Relaxed structures from a DFT study of these cases:
- the reaction N-H* + HfCp(NMe2)3 → N-Hf(NMe2)3* + CpH (HfCp(NMe2)3 = (cyclopentadienyl)tris(dimethylamido)hafnium) on amorphous Si3N4 with 4.3 NH2 and 4.3 NH per nm²
- the reaction HfCp(NMe2)3 → HfC11H23N3* (in which the surface's N-Si bond parts; HfCp(NMe2)3 = (cyclopentadienyl)tris(dimethylamido)hafnium) on amorphous Si3N4 with 4.3 NH2 and 4.3 NH per nm²
- (cyclopentadienyl)tris(dimethylamido)hafnium adsorbed on amorphous Si3N4 with 4.3 NH2 and 4.3 NH per nm²
- the reaction N-H* + HfCp(NMe2)3 → N-Hf(C5H5)(NMe2)2* + HNMe2 (HfCp(NMe2)3 = (cyclopentadienyl)tris(dimethylamido)hafnium) on amorphous Si3N4 with 4.3 NH2 and 4.3 NH per nm²

They can include metastable forms and reference structures, such as a clean host or a free molecule. Learned potentials proposed many of the starting structures, and made any amorphous part.

A slab (C9H44HfN48Si31), relaxed in r2SCAN+rVV10 with the first 39 atoms held:
133
Lattice="10.7284 0 0 0.5929 10.8538 0 0 0 32.5" pbc="T T F"
H 2.188 4.547 6
H 5.754 2.33 6.18
H 10.494 4.26 6.169
H 3.997 7.335 6.398
H 6.981 8.052 6.418
H 3.483 2.948 6.589
H 6.258 10.457 6.727
H 5.228 4.858 6.786
Si 1.007 4.578 6.898
H 1.956 8.568 7.009
H 10.335 1.802 7.178
N 3.734 6.919 7.282
Si 5.192 1.868 7.478
N 3.711 2.662 7.536
N 8.811 6.255 7.483
H 2.967 10.382 7.474
N 5.474 0.144 7.553
H 8.732 0.884 7.606
H 11.187 8.916 7.608
N 0.959 6.191 7.706
Si 7.428 7.49 7.714
N 8.138 0.096 7.828
Si 4.791 5.75 7.882
Si 2.231 7.385 7.867
N 10.335 8.554 8.019
N 1.193 3.546 8.276
Si 10.277 6.88 8.401
N 3.258 10.443 8.433
Si 10.619 2.415 8.501
N 6.178 6.616 8.522
Si 6.696 0.455 8.708
N 6.376 2.136 8.84
Si 2.89 3.427 8.774
Si 9.291 9.658 8.783
Si 8.696 4.95 8.914
N 7.897 8.588 8.904
N 9.094 3.269 8.985
N 3.942 4.813 9.137
N 2.371 7.853 9.543
Si 2.258 0.795 9.614
N 0.537 1.138 9.561
Si 3.485 9.26 9.631
Si 7.496 3.03 9.839
N 9.805 5.957 9.786
N 7.273 4.74 9.89
N 3.073 2.263 9.999
N 4.98 8.633 10.013
Si 6.643 8.912 10.042
Si 6.43 6.203 10.22
N 7.095 10.529 10.34
N 9.637 10.526 10.316
Si 3.917 5.101 10.821
N 3.419 10.56 10.806
Si 10.518 0.272 10.896
Si 1.963 7.068 11.1
N 7.042 7.589 11.1
N 2.292 5.346 11.268
N 5.014 6.282 11.251
N 7.783 2.464 11.463
Si 10.031 5.744 11.45
Si 8.414 10.34 11.508
Si 3.645 2.45 11.624
N 4.63 3.793 11.6
Si 4.709 7.943 11.623
N 0.957 9.682 11.599
N 10.527 4.115 11.84
N 11.107 7.055 11.754
N 3.034 7.994 12.14
N 4.732 1.271 12.238
N 10.474 1.355 12.272
Si 9.428 2.777 12.283
Si 4.373 10.708 12.256
Si 1.465 4.267 12.4
Si 10.625 8.575 12.408
N 8.946 8.868 12.376
Si 6.44 1.78 12.542
H 5.065 4.048 12.478
N 8.72 6.024 12.506
N 2.219 2.697 12.588
Si 7.9 7.51 12.577
N 5.27 9.283 12.597
Si 2.137 9.369 12.822
N 7.372 0.394 12.896
Si 1.262 1.399 13.228
H 8.606 5.34 13.246
N 2.938 10.831 13.311
H 5.591 9.119 13.544
H 7.74 10.645 13.675
N 6.189 2.81 13.888
N 8.991 3.197 13.914
N 0.852 8.817 13.862
N 1.619 4.99 13.958
H 6.391 6.709 14.031
H 1.294 5.941 14.059
N 7.035 7.506 14.062
H 6.851 3.512 14.179
H 5.284 2.867 14.325
H 8.519 2.454 14.418
H 9.834 3.41 14.439
H 0.963 8.152 14.613
N 0.776 1.821 14.837
H 1.35 4.421 14.75
H 9.353 9.82 14.767
H 3.519 8.352 14.893
H 10.722 1.274 15.179
H 1.53 1.724 15.507
H 4.457 6.99 15.513
C 8.923 9.669 15.745
C 4.042 7.968 15.778
H 3.896 10.579 15.794
H 6.827 0.447 15.935
H 8.391 5.564 15.929
Hf 6.936 8.098 16.05
N 5.075 8.891 16.234
C 7.919 10.443 16.367
H 7.278 4.31 16.469
H 10.041 7.877 16.458
H 3.29 7.797 16.564
C 9.299 8.641 16.645
C 4.474 10.15 16.624
C 7.718 5.281 16.745
H 4.641 0.017 16.921
N 6.693 6.286 16.947
H 3.783 10.012 17.47
H 8.326 5.117 17.649
H 5.251 4.969 17.746
C 7.678 9.896 17.654
C 8.541 8.79 17.831
C 5.771 5.908 17.992
H 5.016 6.684 18.136
H 6.958 10.254 18.374
H 8.59 8.155 18.702
H 6.282 5.75 18.954

A slab (C9H44HfN48Si31), relaxed in r2SCAN+rVV10 with the first 39 atoms held:
133
Lattice="10.7284 0 0 0.5929 10.8538 0 0 0 32.5" pbc="T T F"
H 2.188 4.547 6
H 5.754 2.33 6.18
H 10.494 4.26 6.169
H 3.997 7.335 6.398
H 6.981 8.052 6.418
H 3.483 2.948 6.589
H 6.258 10.457 6.727
H 5.228 4.858 6.786
Si 1.007 4.578 6.898
H 1.956 8.568 7.009
H 10.335 1.802 7.178
N 3.734 6.919 7.282
Si 5.192 1.868 7.478
N 3.711 2.662 7.536
N 8.811 6.255 7.483
H 2.967 10.382 7.474
N 5.474 0.144 7.553
H 8.732 0.884 7.606
H 11.187 8.916 7.608
N 0.959 6.191 7.706
Si 7.428 7.49 7.714
N 8.138 0.096 7.828
Si 4.791 5.75 7.882
Si 2.231 7.385 7.867
N 10.335 8.554 8.019
N 1.193 3.546 8.276
Si 10.277 6.88 8.401
N 3.258 10.443 8.433
Si 10.619 2.415 8.501
N 6.178 6.616 8.522
Si 6.696 0.455 8.708
N 6.376 2.136 8.84
Si 2.89 3.427 8.774
Si 9.291 9.658 8.783
Si 8.696 4.95 8.914
N 7.897 8.588 8.904
N 9.094 3.269 8.985
N 3.942 4.813 9.137
N 2.371 7.853 9.543
Si 2.251 0.795 9.614
N 0.527 1.131 9.563
Si 3.482 9.262 9.631
Si 7.498 3.029 9.837
N 9.811 5.953 9.784
N 7.272 4.738 9.888
N 3.067 2.261 9.998
N 4.978 8.638 10.017
Si 6.642 8.909 10.038
Si 6.427 6.2 10.212
N 7.096 10.525 10.346
N 9.637 10.499 10.33
Si 3.917 5.106 10.823
N 3.408 10.56 10.809
Si 10.516 0.259 10.906
Si 1.958 7.074 11.106
N 7.061 7.577 11.069
N 2.291 5.352 11.271
N 5.014 6.289 11.251
Si 10.043 5.739 11.447
N 7.79 2.462 11.459
Si 8.41 10.32 11.523
Si 3.649 2.452 11.62
N 4.627 3.797 11.595
Si 4.699 7.95 11.624
N 0.948 9.675 11.629
N 10.536 4.107 11.827
N 11.103 7.059 11.763
N 4.737 1.271 12.233
N 3.031 7.993 12.155
N 10.481 1.353 12.274
Si 9.437 2.774 12.276
Si 4.372 10.709 12.253
Si 1.469 4.264 12.398
Si 10.612 8.569 12.444
N 8.923 8.847 12.425
Si 6.449 1.779 12.536
H 5.084 4.023 12.472
N 8.741 6.013 12.508
N 2.225 2.697 12.59
Si 7.878 7.472 12.557
N 5.275 9.286 12.596
Si 2.134 9.365 12.848
N 7.386 0.397 12.902
Si 1.269 1.398 13.228
H 8.552 5.295 13.198
N 2.944 10.828 13.319
H 5.527 9.111 13.565
H 6.143 6.675 13.7
H 7.768 10.65 13.686
N 6.186 2.866 13.833
N 9.003 3.199 13.909
N 6.87 7.355 13.939
N 0.851 8.814 13.892
N 1.606 4.989 13.956
H 1.294 5.944 14.058
H 6.894 3.491 14.188
H 8.556 2.44 14.413
H 5.357 2.79 14.399
H 9.847 3.43 14.425
H 0.946 8.178 14.669
N 0.787 1.823 14.84
H 1.341 4.425 14.752
H 4.439 5.138 15.023
H 4.361 6.902 15.026
H 4.897 0.272 15.124
H 9.65 6.661 15.083
H 10.736 1.27 15.178
H 1.546 1.716 15.504
H 9.404 9.284 15.556
H 7.112 10.618 15.63
C 4.431 6.02 15.679
H 3.528 9.787 15.937
C 6.058 10.628 15.927
C 9.244 7.108 15.98
Hf 6.76 7.623 15.978
C 9.087 8.496 16.226
N 5.571 9.292 16.19
H 3.495 5.994 16.254
N 5.598 6.078 16.553
C 4.206 9.342 16.681
H 5.392 0.419 16.819
H 5.692 3.998 16.911
H 3.842 8.343 16.925
C 8.708 6.405 17.079
H 8.657 5.331 17.175
C 5.63 4.954 17.455
C 8.461 8.646 17.489
H 4.134 9.952 17.596
C 8.219 7.355 18.012
H 8.195 9.581 17.96
H 4.721 4.913 18.071
H 6.487 5.018 18.125
H 7.737 7.134 18.954

A slab (H28N46Si31), relaxed in r2SCAN+rVV10 with the first 39 atoms held:
105
Lattice="10.7284 0 0 0.5929 10.8538 0 0 0 32.5" pbc="T T F"
H 2.188 4.547 6
H 5.754 2.33 6.18
H 10.494 4.26 6.169
H 3.997 7.335 6.398
H 6.981 8.052 6.418
H 3.483 2.948 6.589
H 6.258 10.457 6.727
H 5.228 4.858 6.786
Si 1.007 4.578 6.898
H 1.956 8.568 7.009
H 10.335 1.802 7.178
N 3.734 6.919 7.282
Si 5.192 1.868 7.478
N 3.711 2.662 7.536
N 8.811 6.255 7.483
H 2.967 10.382 7.474
N 5.474 0.144 7.553
H 8.732 0.884 7.606
H 11.187 8.916 7.608
N 0.959 6.191 7.706
Si 7.428 7.49 7.714
N 8.138 0.096 7.828
Si 4.791 5.75 7.882
Si 2.231 7.385 7.867
N 10.335 8.554 8.019
N 1.193 3.546 8.276
Si 10.277 6.88 8.401
N 3.258 10.443 8.433
Si 10.619 2.415 8.501
N 6.178 6.616 8.522
Si 6.696 0.455 8.708
N 6.376 2.136 8.84
Si 2.89 3.427 8.774
Si 9.291 9.658 8.783
Si 8.696 4.95 8.914
N 7.897 8.588 8.904
N 9.094 3.269 8.985
N 3.942 4.813 9.137
N 2.371 7.853 9.543
Si 2.262 0.796 9.616
N 0.541 1.135 9.556
Si 3.484 9.262 9.63
Si 7.498 3.028 9.839
N 9.795 5.969 9.783
N 7.276 4.741 9.896
N 3.079 2.261 9.997
N 4.979 8.627 9.998
Si 6.638 8.919 10.039
Si 6.423 6.199 10.214
N 7.104 10.531 10.345
N 9.649 10.518 10.316
Si 3.922 5.09 10.826
N 3.424 10.561 10.811
Si 10.532 0.265 10.899
Si 1.964 7.063 11.103
N 7.032 7.591 11.099
N 5.012 6.282 11.247
N 2.298 5.337 11.283
Si 10.029 5.746 11.438
N 7.794 2.456 11.458
Si 8.428 10.336 11.509
Si 3.652 2.448 11.625
N 4.638 3.788 11.601
Si 4.702 7.944 11.613
N 0.965 9.675 11.614
N 10.509 4.113 11.788
N 11.107 7.047 11.756
N 3.036 7.986 12.144
N 4.739 1.27 12.251
N 10.499 1.358 12.263
Si 9.446 2.758 12.27
Si 4.374 10.705 12.269
Si 1.427 4.236 12.366
Si 10.637 8.57 12.424
N 8.96 8.859 12.373
Si 6.457 1.772 12.544
H 5.112 4.004 12.475
N 8.734 6.031 12.52
Si 7.915 7.512 12.543
N 2.216 2.7 12.577
N 5.26 9.277 12.587
Si 2.142 9.356 12.843
N 7.389 0.385 12.897
H 8.509 5.303 13.187
Si 1.278 1.386 13.265
N 2.941 10.816 13.327
H 5.766 9.12 13.451
H 7.9 10.685 13.736
N 6.23 2.895 13.82
N 9.09 3.186 13.922
N 0.861 8.79 13.873
N 1.303 4.845 13.996
N 7.027 7.631 14.033
H 0.971 5.801 14.055
H 7.066 3.319 14.207
H 6.391 6.87 14.242
H 9.849 3.75 14.295
H 8.98 2.381 14.53
H 5.523 2.687 14.508
H 2.161 4.773 14.529
H 0.964 8.127 14.627
H 7.615 7.784 14.843
N 0.853 1.645 14.908
H 0.721 2.597 15.218
H 1.449 1.146 15.553

A slab (C6H45HfN49Si31), relaxed in r2SCAN+rVV10 with the first 39 atoms held:
132
Lattice="10.7284 0 0 0.5929 10.8538 0 0 0 32.5" pbc="T T F"
H 2.188 4.547 6
H 5.754 2.33 6.18
H 10.494 4.26 6.169
H 3.997 7.335 6.398
H 6.981 8.052 6.418
H 3.483 2.948 6.589
H 6.258 10.457 6.727
H 5.228 4.858 6.786
Si 1.007 4.578 6.898
H 1.956 8.568 7.009
H 10.335 1.802 7.178
N 3.734 6.919 7.282
Si 5.192 1.868 7.478
N 3.711 2.662 7.536
N 8.811 6.255 7.483
H 2.967 10.382 7.474
N 5.474 0.144 7.553
H 8.732 0.884 7.606
H 11.187 8.916 7.608
N 0.959 6.191 7.706
Si 7.428 7.49 7.714
N 8.138 0.096 7.828
Si 4.791 5.75 7.882
Si 2.231 7.385 7.867
N 10.335 8.554 8.019
N 1.193 3.546 8.276
Si 10.277 6.88 8.401
N 3.258 10.443 8.433
Si 10.619 2.415 8.501
N 6.178 6.616 8.522
Si 6.696 0.455 8.708
N 6.376 2.136 8.84
Si 2.89 3.427 8.774
Si 9.291 9.658 8.783
Si 8.696 4.95 8.914
N 7.897 8.588 8.904
N 9.094 3.269 8.985
N 3.942 4.813 9.137
N 2.371 7.853 9.543
N 0.547 1.135 9.547
Si 2.265 0.796 9.617
Si 3.48 9.262 9.636
Si 7.494 3.029 9.838
N 9.792 5.977 9.783
N 7.276 4.741 9.892
N 3.09 2.254 9.991
N 4.977 8.632 9.994
Si 6.636 8.923 10.036
Si 6.424 6.197 10.215
N 7.101 10.535 10.343
N 9.646 10.527 10.305
Si 3.92 5.082 10.826
N 3.413 10.564 10.836
Si 10.526 0.274 10.88
Si 1.969 7.049 11.096
N 7.013 7.599 11.111
N 5.013 6.271 11.24
N 2.293 5.328 11.276
Si 10.03 5.751 11.437
N 7.779 2.46 11.457
Si 8.428 10.35 11.503
Si 3.647 2.439 11.624
N 4.63 3.781 11.606
Si 4.724 7.933 11.607
N 0.974 9.689 11.595
N 10.504 4.116 11.771
N 0.387 7.052 11.762
N 3.048 7.972 12.125
N 10.466 1.366 12.23
N 4.735 1.267 12.263
Si 9.428 2.774 12.258
N 8.97 8.87 12.341
Si 4.393 10.696 12.281
Si 1.42 4.226 12.364
Si 10.641 8.587 12.403
N 2.199 2.68 12.549
H 5.096 3.998 12.484
N 8.72 6.029 12.499
Si 7.932 7.523 12.54
Si 6.453 1.778 12.554
N 5.267 9.268 12.584
Si 2.157 9.327 12.802
N 7.383 0.386 12.897
Si 1.224 1.409 13.249
H 8.569 5.339 13.225
H 5.837 9.116 13.411
N 2.943 10.785 13.377
H 7.894 10.685 13.736
N 6.216 2.894 13.827
N 9.082 3.217 13.905
N 0.867 8.814 13.863
N 1.288 4.799 13.99
H 1.025 5.766 14.123
N 7.119 7.706 14.052
H 7.014 3.391 14.199
H 9.885 3.7 14.305
H 6.491 6.981 14.372
H 8.826 2.447 14.512
H 5.496 2.705 14.509
H 2.043 4.561 14.619
H 0.998 8.088 14.553
H 4.465 7.507 14.821
H 7.715 7.988 14.819
N 0.922 1.474 14.884
H 0.26 2.102 15.307
H 5.09 9.058 15.414
H 10.121 10.675 15.64
H 2.296 6.716 15.671
C 4.454 8.21 15.674
H 3.295 2.491 15.79
Hf 2.45 10.639 15.787
N 3.118 8.644 15.988
C 2.339 7.515 16.434
H 4.899 2.126 16.486
H 4.928 7.689 16.526
C 3.81 2.03 16.635
H 1.32 7.816 16.687
C 10.223 10.47 16.708
N 3.43 0.638 16.768
H 9.69 9.526 16.922
N 0.887 10.39 17.077
H 9.101 0.408 17.267
H 2.779 7.046 17.331
H 3.568 2.612 17.539
H 5.276 0.048 17.618
C 4.195 0.005 17.825
H 4.503 9.812 17.93
C 1.057 10.096 18.481
H 2.118 10.024 18.735
H 4.036 0.503 18.794
H 0.584 9.141 18.761
H 0.02 0.021 19.12

A slab (C6H45HfN49Si31), relaxed in r2SCAN+rVV10 with the first 39 atoms held:
132
Lattice="10.7284 0 0 0.5929 10.8538 0 0 0 32.5" pbc="T T F"
H 2.188 4.547 6
H 5.754 2.33 6.18
H 10.494 4.26 6.169
H 3.997 7.335 6.398
H 6.981 8.052 6.418
H 3.483 2.948 6.589
H 6.258 10.457 6.727
H 5.228 4.858 6.786
Si 1.007 4.578 6.898
H 1.956 8.568 7.009
H 10.335 1.802 7.178
N 3.734 6.919 7.282
Si 5.192 1.868 7.478
N 3.711 2.662 7.536
N 8.811 6.255 7.483
H 2.967 10.382 7.474
N 5.474 0.144 7.553
H 8.732 0.884 7.606
H 11.187 8.916 7.608
N 0.959 6.191 7.706
Si 7.428 7.49 7.714
N 8.138 0.096 7.828
Si 4.791 5.75 7.882
Si 2.231 7.385 7.867
N 10.335 8.554 8.019
N 1.193 3.546 8.276
Si 10.277 6.88 8.401
N 3.258 10.443 8.433
Si 10.619 2.415 8.501
N 6.178 6.616 8.522
Si 6.696 0.455 8.708
N 6.376 2.136 8.84
Si 2.89 3.427 8.774
Si 9.291 9.658 8.783
Si 8.696 4.95 8.914
N 7.897 8.588 8.904
N 9.094 3.269 8.985
N 3.942 4.813 9.137
N 2.371 7.853 9.543
N 0.547 1.135 9.547
Si 2.265 0.796 9.617
Si 3.48 9.262 9.636
Si 7.494 3.029 9.837
N 9.792 5.977 9.783
N 7.275 4.741 9.891
N 3.09 2.254 9.991
N 4.977 8.631 9.994
Si 6.637 8.922 10.036
Si 6.425 6.197 10.215
N 7.1 10.535 10.343
N 9.645 10.526 10.305
Si 3.92 5.082 10.826
N 3.413 10.563 10.836
Si 10.525 0.275 10.88
Si 1.968 7.049 11.095
N 7.014 7.598 11.11
N 5.013 6.271 11.24
N 2.292 5.328 11.275
Si 10.03 5.751 11.437
N 7.779 2.46 11.457
Si 8.427 10.35 11.503
Si 3.646 2.439 11.624
N 4.629 3.781 11.607
Si 4.724 7.933 11.607
N 0.974 9.689 11.594
N 10.505 4.116 11.77
N 0.387 7.052 11.763
N 3.048 7.972 12.125
N 10.465 1.366 12.229
N 4.735 1.267 12.263
Si 9.428 2.774 12.257
N 8.97 8.87 12.342
Si 4.394 10.696 12.281
Si 1.42 4.226 12.364
Si 10.641 8.587 12.403
N 2.198 2.679 12.55
H 5.097 3.999 12.483
N 8.72 6.028 12.498
Si 7.932 7.523 12.54
Si 6.453 1.779 12.553
N 5.267 9.267 12.585
Si 2.157 9.327 12.801
N 7.382 0.386 12.897
Si 1.223 1.408 13.25
H 8.574 5.34 13.228
H 5.834 9.115 13.413
N 2.943 10.784 13.377
H 7.895 10.687 13.738
N 6.219 2.897 13.825
N 9.084 3.22 13.904
N 0.866 8.816 13.863
N 1.292 4.801 13.99
H 1.042 5.771 14.123
N 7.117 7.702 14.051
H 7.018 3.394 14.194
H 9.887 3.702 14.305
H 6.491 6.974 14.367
H 8.826 2.451 14.513
H 5.499 2.711 14.507
H 2.043 4.552 14.619
H 0.996 8.092 14.555
H 4.473 7.496 14.839
H 7.713 7.981 14.819
N 0.921 1.472 14.884
H 0.256 2.098 15.308
H 5.087 9.058 15.42
H 2.31 6.698 15.688
C 4.453 8.208 15.684
H 10.11 10.723 15.656
H 3.307 2.479 15.768
Hf 2.447 10.632 15.784
N 3.114 8.638 15.988
C 2.339 7.508 16.44
H 4.911 2.107 16.462
H 4.927 7.7 16.544
C 3.822 2.021 16.615
H 1.315 7.806 16.675
C 10.218 10.49 16.718
N 3.433 0.631 16.758
H 9.673 9.549 16.912
N 0.884 10.379 17.072
H 9.113 0.421 17.301
H 2.77 7.058 17.35
H 3.588 2.61 17.515
H 5.276 0.046 17.617
C 4.194 0.003 17.82
H 4.503 9.81 17.927
C 1.059 10.041 18.466
H 0.566 9.089 18.722
H 2.119 9.936 18.709
H 4.03 0.504 18.787
H 0.638 10.81 19.132

A slab (C11H51HfN49Si31), relaxed in r2SCAN+rVV10 with the first 39 atoms held:
143
Lattice="10.7284 0 0 0.5929 10.8538 0 0 0 32.5" pbc="T T F"
H 2.188 4.547 6
H 5.754 2.33 6.18
H 10.494 4.26 6.169
H 3.997 7.335 6.398
H 6.981 8.052 6.418
H 3.483 2.948 6.589
H 6.258 10.457 6.727
H 5.228 4.858 6.786
Si 1.007 4.578 6.898
H 1.956 8.568 7.009
H 10.335 1.802 7.178
N 3.734 6.919 7.282
Si 5.192 1.868 7.478
N 3.711 2.662 7.536
N 8.811 6.255 7.483
H 2.967 10.382 7.474
N 5.474 0.144 7.553
H 8.732 0.884 7.606
H 11.187 8.916 7.608
N 0.959 6.191 7.706
Si 7.428 7.49 7.714
N 8.138 0.096 7.828
Si 4.791 5.75 7.882
Si 2.231 7.385 7.867
N 10.335 8.554 8.019
N 1.193 3.546 8.276
Si 10.277 6.88 8.401
N 3.258 10.443 8.433
Si 10.619 2.415 8.501
N 6.178 6.616 8.522
Si 6.696 0.455 8.708
N 6.376 2.136 8.84
Si 2.89 3.427 8.774
Si 9.291 9.658 8.783
Si 8.696 4.95 8.914
N 7.897 8.588 8.904
N 9.094 3.269 8.985
N 3.942 4.813 9.137
N 2.371 7.853 9.543
Si 2.25 0.795 9.613
N 0.529 1.139 9.569
Si 3.471 9.262 9.639
Si 7.493 3.034 9.842
N 9.803 5.964 9.786
N 7.275 4.75 9.895
N 3.071 2.261 9.995
N 4.972 8.642 9.992
Si 6.622 8.93 10.005
Si 6.406 6.203 10.216
N 7.099 10.532 10.342
N 9.645 10.507 10.311
Si 3.916 5.085 10.822
N 3.39 10.563 10.812
Si 10.518 0.261 10.906
Si 1.999 7.075 11.113
N 6.947 7.638 11.133
N 4.996 6.275 11.226
N 2.3 5.344 11.278
Si 10.06 5.743 11.446
N 7.773 2.471 11.466
Si 8.426 10.288 11.496
Si 3.638 2.438 11.622
N 4.63 3.779 11.609
Si 4.78 7.947 11.631
N 0.951 9.677 11.632
N 10.536 4.107 11.818
N 0.41 7.045 11.76
N 3.076 8.021 12.142
N 4.717 1.246 12.225
N 10.448 1.349 12.282
Si 9.424 2.786 12.273
N 8.956 8.816 12.343
Si 4.326 10.7 12.276
Si 1.468 4.26 12.402
Si 10.634 8.549 12.424
Si 6.423 1.75 12.522
H 5.03 4.047 12.501
N 8.752 6.025 12.504
N 2.209 2.683 12.581
Si 7.887 7.47 12.556
N 5.224 9.285 12.693
H 6.189 9.568 12.843
N 7.255 0.284 12.856
Si 2.133 9.354 12.857
H 8.506 5.258 13.122
Si 1.243 1.397 13.235
N 2.91 10.831 13.332
H 7.613 0.068 13.773
N 6.217 2.758 13.886
N 8.989 3.256 13.888
N 0.849 8.784 13.888
N 1.611 4.969 13.962
N 6.94 7.339 13.959
H 6.797 3.553 14.096
H 1.311 5.926 14.079
H 6.167 7.929 14.221
H 8.451 2.591 14.432
H 5.346 2.739 14.39
H 9.824 3.48 14.42
H 0.966 8.103 14.625
N 0.755 1.841 14.836
H 1.356 4.4 14.757
H 7.313 6.848 14.763
H 3.743 8.22 14.956
H 10.677 1.331 15.176
H 4.595 5.985 15.182
H 8.654 9.495 15.198
H 9.547 6.019 15.282
H 6.101 10.315 15.252
H 1.499 1.732 15.515
H 9.645 7.726 15.725
C 3.92 8.384 16.03
C 9.508 6.724 16.128
C 8.108 9.814 16.075
C 6.76 10.237 16.105
H 4.089 9.449 16.18
C 4.763 6.179 16.252
N 5.034 7.589 16.502
H 8.057 4.518 16.558
H 5.594 5.549 16.58
H 2.991 8.111 16.557
H 3.861 5.846 16.789
H 10.375 6.494 16.771
N 8.264 6.612 16.866
C 8.142 5.252 17.375
Hf 6.828 8.019 17.378
C 8.599 9.815 17.404
C 6.414 10.495 17.452
H 9.593 9.521 17.711
H 5.448 10.82 17.811
H 9.028 4.972 17.966
H 7.269 5.149 18.022
C 7.553 10.238 18.257
H 4.323 7.21 19.131
N 6.403 7.369 19.262
H 7.606 10.338 19.331
H 8.448 7.426 19.748
C 5.115 7.145 19.878
C 7.478 7.263 20.227
H 5.065 6.15 20.347
H 7.505 6.264 20.688
H 4.902 7.881 20.669
H 7.377 7.994 21.045

A slab (H28N46Si31), relaxed in r2SCAN+rVV10 with the first 39 atoms held:
105
Lattice="10.7284 0 0 0.5929 10.8538 0 0 0 32.5" pbc="T T F"
H 2.188 4.547 6
H 5.754 2.33 6.18
H 10.494 4.26 6.169
H 3.997 7.335 6.398
H 6.981 8.052 6.418
H 3.483 2.948 6.589
H 6.258 10.457 6.727
H 5.228 4.858 6.786
Si 1.007 4.578 6.898
H 1.956 8.568 7.009
H 10.335 1.802 7.178
N 3.734 6.919 7.282
Si 5.192 1.868 7.478
N 3.711 2.662 7.536
N 8.811 6.255 7.483
H 2.967 10.382 7.474
N 5.474 0.144 7.553
H 8.732 0.884 7.606
H 11.187 8.916 7.608
N 0.959 6.191 7.706
Si 7.428 7.49 7.714
N 8.138 0.096 7.828
Si 4.791 5.75 7.882
Si 2.231 7.385 7.867
N 10.335 8.554 8.019
N 1.193 3.546 8.276
Si 10.277 6.88 8.401
N 3.258 10.443 8.433
Si 10.619 2.415 8.501
N 6.178 6.616 8.522
Si 6.696 0.455 8.708
N 6.376 2.136 8.84
Si 2.89 3.427 8.774
Si 9.291 9.658 8.783
Si 8.696 4.95 8.914
N 7.897 8.588 8.904
N 9.094 3.269 8.985
N 3.942 4.813 9.137
N 2.371 7.853 9.543
Si 2.207 0.775 9.622
N 0.486 1.081 9.578
Si 3.509 9.25 9.631
Si 7.539 2.992 9.785
N 9.805 5.958 9.782
N 7.293 4.713 9.941
N 3.05 2.24 10.013
N 5.031 8.666 10.043
Si 6.714 8.971 10.105
Si 6.455 6.213 10.222
N 7.024 10.661 10.283
N 9.59 10.415 10.409
Si 3.954 5.05 10.836
N 3.309 10.519 10.828
Si 10.523 0.117 10.962
Si 1.964 7.039 11.121
N 8.098 2.13 11.185
N 5.04 6.255 11.225
N 7.069 7.632 11.175
Si 7.725 0.372 11.289
N 2.332 5.308 11.31
Si 10.016 5.665 11.435
N 4.646 3.711 11.617
Si 4.746 7.91 11.636
Si 3.602 2.406 11.654
N 10.546 4.033 11.738
N 11.1 6.943 11.82
N 0.87 9.533 11.77
N 3.062 7.962 12.149
Si 9.529 2.65 12.167
N 10.548 1.25 12.298
Si 4.187 10.577 12.321
N 4.518 1.144 12.394
H 5.169 3.966 12.444
Si 1.429 4.21 12.383
N 8.675 5.834 12.478
N 2.198 2.667 12.622
Si 7.835 7.289 12.688
Si 10.63 8.384 12.651
N 5.189 9.22 12.724
H 6.16 9.526 12.788
N 7.241 0.223 12.915
Si 2.102 9.236 12.944
H 8.352 5.007 12.967
N 9 8.489 13.02
Si 6.025 1.276 13.138
Si 1.277 1.342 13.325
H 8.663 9.406 13.33
N 2.841 10.719 13.398
N 8.916 3.06 13.752
N 1.259 4.808 14.008
N 6.712 7.036 13.966
N 0.955 8.594 14.028
H 0.911 5.756 14.075
H 6.012 7.74 14.159
H 8.765 2.21 14.288
N 6.02 2.501 14.267
H 9.598 3.621 14.256
H 6.874 2.994 14.496
H 5.169 2.951 14.566
H 2.097 4.731 14.572
H 7.136 6.74 14.835
H 1.104 7.947 14.785
N 0.969 1.755 14.947
H 0.706 2.701 15.178
H 0.572 1.072 15.571
